Trigonal Ta5In2C3 from first principles

Ta5In2C3 was derived from Ta5Ga2C3 (R-3m; itself a constructed crystal) by replacing Ga by Al, then replacing Al by In.

Method
The geometry is from r2SCAN (VASP, 520 eV cutoff) under symmetry constraints. Values from the machine-learned potential PET-OMAD-S follow a separate relaxation.

Computing times, on virtual CPUs of a shared AMD EPYC server
Method | k-points | One run
r2SCAN (VASP) | 12×12×12 | 6.3 min on 16 CPUs
PET-OMAD-S | n/a | under 1 s on 1 CPU
One run is the wall time to compute the 10-atom cell from scratch, at fixed geometry with those k-points, plus any analysis of its bands, orbitals and charges, which differs between methods.

The formation energy's elemental references include diamond-cubic C. The density of states is a broadened average over interpolated bands, and can be 20% or more from the value at the Fermi level itself.

Structure
The crystal is trigonal (R-3m). Its primitive cell in POSCAR format:
Ta5In2C3
1.0
-3.1302 0 0
1.5651 -2.7108 0
1.5651 0.9036 17.219
C In Ta
3 2 5
Direct
0 0.5 0.5
0.7173 0.3586 0.0759
0.2827 0.6414 0.9241
0.1923 0.0962 0.2885
0.8077 0.9038 0.7115
0 0 0
0.3806 0.1903 0.571
0.6194 0.8097 0.429
0.5681 0.2841 0.8522
0.4319 0.7159 0.1478

Properties
Formation energy (eV/atom): r2SCAN gives −0.543, PET-OMAD-S gives −0.513
Volume per atom (Å³): r2SCAN gives 14.61, PET-OMAD-S gives 14.40
Bulk modulus (GPa): PET-OMAD-S gives 185
Density of states at E_F (states/eV per atom): r2SCAN gives 0.26

It has no band gap in r2SCAN, and the states at the Fermi level are mainly Ta d.

Stability
At 0 K, PET-OMAD-S finds no imaginary vibration in a supercell of 40 atoms.